Relaxed structures: amorphous ErLaO3 on GaN

The learned potential PET-MAD made the insulator by melting and quenching. DFT then relaxed each cell, the stacks only partly.

A periodic stack with two interfaces, and hydrogen caps where the channel is cut (Er20Ga120H18La20N120O69), relaxed in r2SCAN:
367
Lattice="9.5674 5.5237 0 -9.5674 5.5237 0 0 0 48.5896" pbc="T T T"
Ga -6.417 5.457 0.016
Ga 3.195 5.502 0.288
Ga 1.592 2.758 0.358
N -3.19 1.873 0.571
N -0.031 1.855 0.636
N -4.808 4.558 0.632
N -1.589 4.685 0.61
N -3.314 7.404 0.591
N -0.069 7.371 0.616
N 3.124 7.362 0.602
N -1.594 10.122 0.602
N 1.585 4.605 0.692
N 4.803 4.621 0.67
N -6.426 7.3 0.729
N 1.546 10.127 0.664
Ga -3.192 1.849 2.536
Ga -1.59 10.121 2.549
Ga -0.028 1.825 2.608
Ga -4.781 4.595 2.567
Ga -1.594 4.618 2.551
Ga 4.809 4.599 2.621
Ga -3.199 7.369 2.553
Ga -0.014 7.369 2.554
Ga 3.182 7.392 2.591
Ga 1.584 10.129 2.582
Ga 1.577 4.618 2.668
Ga -6.364 7.344 2.656
N 0 0 3.237
N -4.784 2.762 3.237
N -1.595 2.762 3.237
N 1.595 2.762 3.237
N 4.784 2.762 3.237
N -6.378 5.524 3.237
N -3.189 5.524 3.237
N 0 5.524 3.237
N 3.189 5.524 3.237
N 6.378 5.524 3.237
N -1.595 8.286 3.237
N 1.595 8.286 3.237
Ga 0 0 5.194
Ga -4.784 2.762 5.194
Ga -1.595 2.762 5.194
Ga 1.595 2.762 5.194
Ga 4.784 2.762 5.194
Ga -6.378 5.524 5.194
Ga -3.189 5.524 5.194
Ga 0 5.524 5.194
Ga 3.189 5.524 5.194
Ga 6.378 5.524 5.194
Ga -1.595 8.286 5.194
Ga 1.595 8.286 5.194
N -3.189 1.841 5.835
N 0 1.841 5.835
N 3.189 1.841 5.835
N -7.973 4.603 5.835
N -4.784 4.603 5.835
N -1.595 4.603 5.835
N 1.595 4.603 5.835
N 4.784 4.603 5.835
N 7.973 4.603 5.835
N -3.189 7.365 5.835
N 0 7.365 5.835
N 3.189 7.365 5.835
Ga -3.189 1.841 7.792
Ga 0 1.841 7.792
Ga 3.189 1.841 7.792
Ga -7.973 4.603 7.792
Ga -4.784 4.603 7.792
Ga -1.595 4.603 7.792
Ga 1.595 4.603 7.792
Ga 4.784 4.603 7.792
Ga 7.973 4.603 7.792
Ga -3.189 7.365 7.792
Ga 0 7.365 7.792
Ga 3.189 7.365 7.792
N 0 0 8.432
N -4.784 2.762 8.432
N -1.595 2.762 8.432
N 1.595 2.762 8.432
N 4.784 2.762 8.432
N -6.378 5.524 8.432
N -3.189 5.524 8.432
N 0 5.524 8.432
N 3.189 5.524 8.432
N 6.378 5.524 8.432
N -1.595 8.286 8.432
N 1.595 8.286 8.432
Ga 0 0 10.389
Ga -4.784 2.762 10.389
Ga -1.595 2.762 10.389
Ga 1.595 2.762 10.389
Ga 4.784 2.762 10.389
Ga -6.378 5.524 10.389
Ga -3.189 5.524 10.389
Ga 0 5.524 10.389
Ga 3.189 5.524 10.389
Ga 6.378 5.524 10.389
Ga -1.595 8.286 10.389
Ga 1.595 8.286 10.389
N -3.189 1.841 11.029
N 0 1.841 11.029
N 3.189 1.841 11.029
N -7.973 4.603 11.029
N -4.784 4.603 11.029
N -1.595 4.603 11.029
N 1.595 4.603 11.029
N 4.784 4.603 11.029
N 7.973 4.603 11.029
N -3.189 7.365 11.029
N 0 7.365 11.029
N 3.189 7.365 11.029
H -3.189 1.841 12.049
H 0 1.841 12.049
H 3.189 1.841 12.049
H -7.973 4.603 12.049
H -1.595 4.603 12.049
H 4.784 4.603 12.049
H -3.189 7.365 12.049
H 0 7.365 12.049
H 3.189 7.365 12.049
H -3.189 1.841 16.009
H 0 1.841 16.009
H 3.189 1.841 16.009
H -7.973 4.603 16.009
H -1.595 4.603 16.009
H 4.784 4.603 16.009
H -3.189 7.365 16.009
H 0 7.365 16.009
H 3.189 7.365 16.009
N -3.189 1.841 17.029
N 0 1.841 17.029
N 3.189 1.841 17.029
N -7.973 4.603 17.029
N -4.784 4.603 17.029
N -1.595 4.603 17.029
N 1.595 4.603 17.029
N 4.784 4.603 17.029
N 7.973 4.603 17.029
N -3.189 7.365 17.029
N 0 7.365 17.029
N 3.189 7.365 17.029
Ga 0 0 17.669
Ga -4.784 2.762 17.669
Ga -1.595 2.762 17.669
Ga 1.595 2.762 17.669
Ga 4.784 2.762 17.669
Ga -6.378 5.524 17.669
Ga -3.189 5.524 17.669
Ga 0 5.524 17.669
Ga 3.189 5.524 17.669
Ga 6.378 5.524 17.669
Ga -1.595 8.286 17.669
Ga 1.595 8.286 17.669
N 0 0 19.626
N -4.784 2.762 19.626
N -1.595 2.762 19.626
N 1.595 2.762 19.626
N 4.784 2.762 19.626
N -6.378 5.524 19.626
N -3.189 5.524 19.626
N 0 5.524 19.626
N 3.189 5.524 19.626
N 6.378 5.524 19.626
N -1.595 8.286 19.626
N 1.595 8.286 19.626
Ga -3.189 1.841 20.266
Ga 0 1.841 20.266
Ga 3.189 1.841 20.266
Ga -7.973 4.603 20.266
Ga -4.784 4.603 20.266
Ga -1.595 4.603 20.266
Ga 1.595 4.603 20.266
Ga 4.784 4.603 20.266
Ga 7.973 4.603 20.266
Ga -3.189 7.365 20.266
Ga 0 7.365 20.266
Ga 3.189 7.365 20.266
N -3.189 1.841 22.223
N 0 1.841 22.223
N 3.189 1.841 22.223
N -7.973 4.603 22.223
N -4.784 4.603 22.223
N -1.595 4.603 22.223
N 1.595 4.603 22.223
N 4.784 4.603 22.223
N 7.973 4.603 22.223
N -3.189 7.365 22.223
N 0 7.365 22.223
N 3.189 7.365 22.223
Ga 0 0 22.863
Ga -4.784 2.762 22.863
Ga -1.595 2.762 22.863
Ga 1.595 2.762 22.863
Ga 4.784 2.762 22.863
Ga -6.378 5.524 22.863
Ga -3.189 5.524 22.863
Ga 0 5.524 22.863
Ga 3.189 5.524 22.863
Ga 6.378 5.524 22.863
Ga -1.595 8.286 22.863
Ga 1.595 8.286 22.863
N 0 0 24.82
N -4.784 2.762 24.82
N -1.595 2.762 24.82
N 1.595 2.762 24.82
N 4.784 2.762 24.82
N -6.378 5.524 24.82
N -3.189 5.524 24.82
N 0 5.524 24.82
N 3.189 5.524 24.82
N 6.378 5.524 24.82
N -1.595 8.286 24.82
N 1.595 8.286 24.82
Ga -3.19 1.876 25.446
Ga 0.003 1.875 25.44
Ga -7.938 4.593 25.421
Ga -1.595 10.102 25.392
Ga 3.205 1.854 25.515
Ga -4.781 4.6 25.473
Ga -1.588 4.606 25.5
Ga 1.591 4.606 25.526
Ga 4.756 4.584 25.456
Ga 0 7.35 25.503
Ga -3.186 7.371 25.504
Ga 3.202 7.357 25.481
N 0.024 1.848 27.4
N -3.169 1.863 27.411
N -7.918 4.622 27.383
N -4.772 4.588 27.387
N -1.572 4.565 27.439
N 4.8 4.602 27.429
N 0.029 7.335 27.447
N 3.232 7.343 27.404
N -3.123 7.396 27.442
N -1.573 10.117 27.397
N 3.277 1.898 27.464
N 1.613 4.584 27.493
Ga -9.522 5.521 27.669
Ga 6.391 5.543 27.695
Ga -3.179 5.52 28.032
Ga 1.639 8.275 28.009
Ga 1.64 2.728 28.147
Ga -4.78 2.779 28.132
Ga 3.201 5.535 28.144
Ga -6.307 5.57 28.08
Ga -1.572 2.742 28.156
Ga -0.004 5.478 28.183
Ga -4.667 8.321 28.224
Ga -1.528 8.263 28.176
O -3.259 5.56 29.815
O 1.799 8.429 29.783
O 1.48 2.424 29.933
O -6.204 5.642 29.873
O 4.836 8.189 29.941
O -1.205 8.64 29.929
O -1.56 2.478 29.951
O -0.114 5.411 30.022
O 3.377 5.427 29.966
O -4.288 8.527 30.036
Er -6.377 3.882 31.122
Er 4.815 6.432 31.201
Er -4.75 6.637 31.183
La -0.023 1.148 31.299
La -2.076 4.417 31.309
La 0.545 7.268 31.27
Er -2.535 8.982 31.528
La 2.298 3.893 31.554
O 7.087 5.735 31.856
O -2.781 6.92 32.129
O -4.617 4.649 32.223
O 3.28 7.524 32.227
O -8.096 4.812 32.251
O 0.093 2.98 32.498
O 3.622 2.302 32.589
O 1.266 5.661 32.911
O -0.725 8.427 32.894
O 4.514 5.085 32.986
O -2.137 4.759 33.875
Er 6.793 5.716 33.988
Er 3.07 6.384 34.026
O -3.025 9.128 34.114
Er -2.138 7.061 34.19
La 0.703 9.607 34.214
Er 4.444 3.162 34.383
La -4.339 4.273 34.393
La 0.1 4.294 34.561
O 5.43 7.291 34.66
O 8.818 5.894 34.846
O 2.573 4.32 34.979
O -4.251 6.585 35.028
O 2.454 8.188 35.175
O -0.307 6.601 35.398
Er 1.123 7.394 36.748
O 4.597 3.187 36.774
O 0.283 3.535 36.914
La 5.017 7.43 37.01
La -0.176 0.821 37.101
Er 2.596 3.878 37.123
Er -5.115 6.585 37.105
O -4.608 4.36 37.215
O 0.376 9.393 37.289
O 2.36 1.488 37.374
O 3.095 6.125 37.388
O 7.176 6.662 37.714
O 0.743 6.52 38.728
La -0.232 4.368 39.012
O 2.106 4 39.332
O -4.786 6.717 39.324
O 4.881 7.67 39.307
Er -4.724 4.346 39.502
O -0.143 1.775 39.696
Er 3.089 6.115 39.691
La 0.525 8.659 39.729
La -3.353 8.904 39.718
La 2.287 1.488 39.804
Er -2.514 1.588 39.846
O -6.902 4.634 39.823
O -2.412 3.84 40.099
O -1.51 7.789 40.427
O 4.786 5.083 40.555
O 7.569 5.11 40.652
O 2.286 7.565 41.018
O -4.74 4.467 41.771
O 0.41 9.443 42.042
O -7.25 6.293 42.098
Er 2.632 9.44 42.078
La -0.255 0.58 42.209
O -3.565 8.63 42.184
O -2.537 1.738 42.283
Er -2.788 3.96 42.358
Er 5.877 5.298 42.42
La -4.827 6.74 42.492
Er -1.386 8.086 42.601
O -2.339 6.06 43.041
O 7.71 4.482 43.942
O 0.055 1.607 44.242
O 4.627 5.309 44.173
O 3.052 9.049 44.2
O -0.015 7.495 44.358
O -3.045 3.746 44.499
O -5.37 6.8 44.613
La 2.358 7.161 45.236
La -2.143 1.61 45.272
La -1.469 5.563 45.422
La 2.005 1.499 45.53
La 5.479 3.684 45.452
Er -4.939 4.484 45.533
Er -0.405 9.282 45.588
O 0.04 0.152 46.663
O -1.326 3.079 46.74
O 6.39 5.443 46.71
O -3.354 5.532 46.738
O 0.505 5.581 46.703
O -1.873 8.205 46.66
O 4.464 8.161 46.656
O 1.312 8.455 46.739
O -6.468 5.505 46.8
O 3.732 3.193 46.959
Ga -0.006 0.009 48.491
Ga -1.589 2.858 48.515
Ga 6.404 5.542 48.523
Ga 0.039 5.557 48.471
Ga -1.689 8.27 48.512
Ga 1.5 8.32 48.544
Ga 4.744 8.257 48.459
Ga 4.607 2.783 48.566
Ga -3.251 5.541 48.552

A periodic stack with two interfaces, and hydrogen caps where the channel is cut (Er20Ga120H18La20N120O69), relaxed in r2SCAN:
367
Lattice="9.5674 5.5237 0 -9.5674 5.5237 0 0 0 46.9951" pbc="T T T"
Ga -1.54 2.779 0.015
Ga 6.372 5.383 0.076
Ga 3.188 5.516 0.372
N -4.787 4.542 0.516
N 0.078 1.901 0.644
N -1.639 4.615 0.628
N 1.576 4.601 0.632
N -6.359 7.291 0.566
N -3.105 7.396 0.551
N 1.544 10.086 0.56
N 4.745 4.52 0.678
N 0.075 7.312 0.66
N 6.472 7.269 0.658
N 3.28 7.361 0.678
N -1.546 10.117 0.698
Ga -4.785 4.6 2.518
Ga -6.378 7.35 2.536
Ga -3.171 7.367 2.533
Ga 1.586 10.127 2.542
Ga -3.174 1.833 2.588
Ga 0.01 1.85 2.581
Ga -1.609 4.609 2.567
Ga 1.565 4.589 2.609
Ga 4.795 4.58 2.642
Ga 0.007 7.357 2.584
Ga 3.201 7.39 2.633
Ga -1.58 10.123 2.609
N 0 0 3.237
N -4.784 2.762 3.237
N -1.595 2.762 3.237
N 1.595 2.762 3.237
N 4.784 2.762 3.237
N -6.378 5.524 3.237
N -3.189 5.524 3.237
N 0 5.524 3.237
N 3.189 5.524 3.237
N 6.378 5.524 3.237
N -1.595 8.286 3.237
N 1.595 8.286 3.237
Ga 0 0 5.194
Ga -4.784 2.762 5.194
Ga -1.595 2.762 5.194
Ga 1.595 2.762 5.194
Ga 4.784 2.762 5.194
Ga -6.378 5.524 5.194
Ga -3.189 5.524 5.194
Ga 0 5.524 5.194
Ga 3.189 5.524 5.194
Ga 6.378 5.524 5.194
Ga -1.595 8.286 5.194
Ga 1.595 8.286 5.194
N -3.189 1.841 5.835
N 0 1.841 5.835
N 3.189 1.841 5.835
N -7.973 4.603 5.835
N -4.784 4.603 5.835
N -1.595 4.603 5.835
N 1.595 4.603 5.835
N 4.784 4.603 5.835
N 7.973 4.603 5.835
N -3.189 7.365 5.835
N 0 7.365 5.835
N 3.189 7.365 5.835
Ga -3.189 1.841 7.791
Ga 0 1.841 7.791
Ga 3.189 1.841 7.791
Ga -7.973 4.603 7.791
Ga -4.784 4.603 7.791
Ga -1.595 4.603 7.791
Ga 1.595 4.603 7.791
Ga 4.784 4.603 7.791
Ga 7.973 4.603 7.791
Ga -3.189 7.365 7.791
Ga 0 7.365 7.791
Ga 3.189 7.365 7.791
N 0 0 8.432
N -4.784 2.762 8.432
N -1.595 2.762 8.432
N 1.595 2.762 8.432
N 4.784 2.762 8.432
N -6.378 5.524 8.432
N -3.189 5.524 8.432
N 0 5.524 8.432
N 3.189 5.524 8.432
N 6.378 5.524 8.432
N -1.595 8.286 8.432
N 1.595 8.286 8.432
Ga 0 0 10.389
Ga -4.784 2.762 10.389
Ga -1.595 2.762 10.389
Ga 1.595 2.762 10.389
Ga 4.784 2.762 10.389
Ga -6.378 5.524 10.389
Ga -3.189 5.524 10.389
Ga 0 5.524 10.389
Ga 3.189 5.524 10.389
Ga 6.378 5.524 10.389
Ga -1.595 8.286 10.389
Ga 1.595 8.286 10.389
N -3.189 1.841 11.029
N 0 1.841 11.029
N 3.189 1.841 11.029
N -7.973 4.603 11.029
N -4.784 4.603 11.029
N -1.595 4.603 11.029
N 1.595 4.603 11.029
N 4.784 4.603 11.029
N 7.973 4.603 11.029
N -3.189 7.365 11.029
N 0 7.365 11.029
N 3.189 7.365 11.029
H -3.189 1.841 12.049
H 0 1.841 12.049
H 3.189 1.841 12.049
H -7.973 4.603 12.049
H -1.595 4.603 12.049
H 4.784 4.603 12.049
H -3.189 7.365 12.049
H 0 7.365 12.049
H 3.189 7.365 12.049
H -3.189 1.841 16.009
H 0 1.841 16.009
H 3.189 1.841 16.009
H -7.973 4.603 16.009
H -1.595 4.603 16.009
H 4.784 4.603 16.009
H -3.189 7.365 16.009
H 0 7.365 16.009
H 3.189 7.365 16.009
N -3.189 1.841 17.029
N 0 1.841 17.029
N 3.189 1.841 17.029
N -7.973 4.603 17.029
N -4.784 4.603 17.029
N -1.595 4.603 17.029
N 1.595 4.603 17.029
N 4.784 4.603 17.029
N 7.973 4.603 17.029
N -3.189 7.365 17.029
N 0 7.365 17.029
N 3.189 7.365 17.029
Ga 0 0 17.669
Ga -4.784 2.762 17.669
Ga -1.595 2.762 17.669
Ga 1.595 2.762 17.669
Ga 4.784 2.762 17.669
Ga -6.378 5.524 17.669
Ga -3.189 5.524 17.669
Ga 0 5.524 17.669
Ga 3.189 5.524 17.669
Ga 6.378 5.524 17.669
Ga -1.595 8.286 17.669
Ga 1.595 8.286 17.669
N 0 0 19.626
N -4.784 2.762 19.626
N -1.595 2.762 19.626
N 1.595 2.762 19.626
N 4.784 2.762 19.626
N -6.378 5.524 19.626
N -3.189 5.524 19.626
N 0 5.524 19.626
N 3.189 5.524 19.626
N 6.378 5.524 19.626
N -1.595 8.286 19.626
N 1.595 8.286 19.626
Ga -3.189 1.841 20.266
Ga 0 1.841 20.266
Ga 3.189 1.841 20.266
Ga -7.973 4.603 20.266
Ga -4.784 4.603 20.266
Ga -1.595 4.603 20.266
Ga 1.595 4.603 20.266
Ga 4.784 4.603 20.266
Ga 7.973 4.603 20.266
Ga -3.189 7.365 20.266
Ga 0 7.365 20.266
Ga 3.189 7.365 20.266
N -3.189 1.841 22.223
N 0 1.841 22.223
N 3.189 1.841 22.223
N -7.973 4.603 22.223
N -4.784 4.603 22.223
N -1.595 4.603 22.223
N 1.595 4.603 22.223
N 4.784 4.603 22.223
N 7.973 4.603 22.223
N -3.189 7.365 22.223
N 0 7.365 22.223
N 3.189 7.365 22.223
Ga 0 0 22.863
Ga -4.784 2.762 22.863
Ga -1.595 2.762 22.863
Ga 1.595 2.762 22.863
Ga 4.784 2.762 22.863
Ga -6.378 5.524 22.863
Ga -3.189 5.524 22.863
Ga 0 5.524 22.863
Ga 3.189 5.524 22.863
Ga 6.378 5.524 22.863
Ga -1.595 8.286 22.863
Ga 1.595 8.286 22.863
N 0 0 24.82
N -4.784 2.762 24.82
N -1.595 2.762 24.82
N 1.595 2.762 24.82
N 4.784 2.762 24.82
N -6.378 5.524 24.82
N -3.189 5.524 24.82
N 0 5.524 24.82
N 3.189 5.524 24.82
N 6.378 5.524 24.82
N -1.595 8.286 24.82
N 1.595 8.286 24.82
Ga 4.781 4.632 25.412
Ga -6.412 7.344 25.446
Ga 3.163 7.367 25.44
Ga -3.164 1.83 25.467
Ga -0.015 1.845 25.511
Ga -4.791 4.638 25.487
Ga -1.598 4.605 25.518
Ga 1.585 4.603 25.488
Ga 7.978 4.613 25.465
Ga -3.164 7.355 25.451
Ga 0.017 7.364 25.477
Ga -7.984 4.61 25.557
N 1.572 4.622 27.427
N 4.738 4.63 27.355
N 7.946 4.636 27.375
N -6.414 7.338 27.42
N 0.04 7.387 27.404
N 3.166 7.411 27.393
N -0.062 1.895 27.454
N -8.013 4.655 27.54
N -4.816 4.651 27.511
N -1.65 4.653 27.471
N 6.373 7.343 27.456
N -3.192 7.394 27.454
Ga 4.734 2.781 27.645
Ga -4.787 2.778 27.734
Ga -1.525 8.339 28.007
Ga 1.556 2.768 28.085
Ga 6.349 5.467 28.111
Ga -0.025 5.568 28.086
Ga 3.167 5.566 28.052
Ga -1.634 2.817 28.214
Ga -3.218 5.564 28.229
Ga 9.467 5.578 28.169
Ga 1.59 8.317 28.211
Ga -6.431 5.55 28.309
O 3.2 5.711 29.838
O -1.369 8.387 29.8
O -0.452 0.276 29.946
O 1.676 2.721 29.891
O 6.145 5.139 29.878
O -0.035 5.557 29.922
O -2.02 3.009 29.997
O 1.767 8.249 30.013
O -6.363 5.718 30.137
O -3.326 5.801 30.068
Er 1.661 4.572 30.881
La -3.289 8.447 30.92
Er -1.658 4.901 31.217
Er 0.094 8.14 31.422
La 1.09 0.838 31.482
La 7.174 6.563 31.456
La 3.34 7.209 31.669
La -4.991 5.627 32.034
O -1.696 6.968 32.197
O 0.33 3.759 32.404
O 3.303 4.362 32.384
O 6.977 4.315 32.489
O 0.84 9.828 32.513
O 1.349 6.705 32.563
O -5.798 3.715 32.857
O -2.798 3.989 32.932
O 5.233 6.614 33.106
O -0.805 1.333 33.152
O -4.308 7.604 33.327
O -6.909 6.547 33.529
Er 2.197 3.207 33.737
Er 5.098 4.478 33.69
Er -0.972 3.562 34.18
Er -2.273 7.601 34.283
Er 1.996 9.809 34.354
La -4.291 2.958 34.548
Er 0.78 6.58 34.829
Er 8.316 5.558 34.906
O -1.354 5.669 34.984
O -0.317 8.488 34.988
O 0.977 4.284 35.092
O 6.624 4.184 35.172
O 3.715 3.626 35.256
O 2.619 7.791 35.279
O -2.096 2.142 35.492
O -5.649 4.733 35.538
Er -5.443 6.875 35.523
O -8.797 5.546 35.721
O -3.462 7.104 36.173
O 0.515 6.493 37.132
La 2.114 4.513 37.221
La 5.843 3.784 37.315
O 7.943 5.286 37.286
La -1.83 5.642 37.39
O 3.199 2.092 37.518
La 3.508 8.38 37.474
La -0.184 8.857 37.552
La 1.197 1.036 37.742
O -3.847 3.483 37.719
O 0.118 3.296 37.838
O 4.213 5.877 37.775
La -2.099 2.013 37.941
O 1.824 9.802 38.318
O -2.038 7.714 38.455
O 5.307 3.831 39.706
O -1.812 4.414 39.661
O 2.307 4.409 39.725
Er 4.334 5.859 39.874
O 3.647 7.984 39.906
O 0.298 1.58 39.978
O 6.409 6.798 40.033
Er 0.2 3.736 40.202
O -0.517 9.592 40.156
La 3.584 2.384 40.406
La -3.984 3.714 40.434
O -5.628 5.609 40.807
La -2.307 8.269 40.819
La 1.824 9.832 40.774
Er 8.322 5.976 41.189
O 0.202 4.219 42.398
O -4.379 8.15 42.412
O 2.525 2.387 42.489
O -8.863 5.642 42.52
O -1.527 2.045 42.615
O 1.785 8.513 42.638
O 7.361 4.653 42.689
O -1.609 6.951 42.66
O -4.396 3.838 42.769
O 3.276 5.872 43.165
La 0.705 6.411 43.348
La -5.247 6.05 43.435
Er 0.597 2.152 43.507
La -1.995 4.419 43.632
Er 3.519 3.782 43.744
Er 3.688 7.898 43.738
Er -2.747 8.53 44.061
Er 7.18 6.474 44.309
Er 0.832 9.796 44.251
O -6.775 5.233 44.995
O -3.392 5.696 45.018
O -0.284 0.417 45.142
O 1.878 3.088 45.073
O -0.235 5.465 45.126
O -4.79 8.125 45.067
O -1.503 2.795 45.179
O 5.22 7.582 45.181
O 1.976 7.975 45.169
O -0.873 8.553 45.172
O 6.334 4.811 45.322
Ga -6.427 5.439 46.842
Ga 1.662 2.78 46.881
Ga -3.205 5.547 46.857
Ga -0.045 5.507 46.927
Ga -4.764 8.214 46.907
Ga 4.921 8.171 46.914
Ga -0.052 0.086 46.984
Ga 1.658 8.197 46.972
Ga -1.417 8.321 46.952
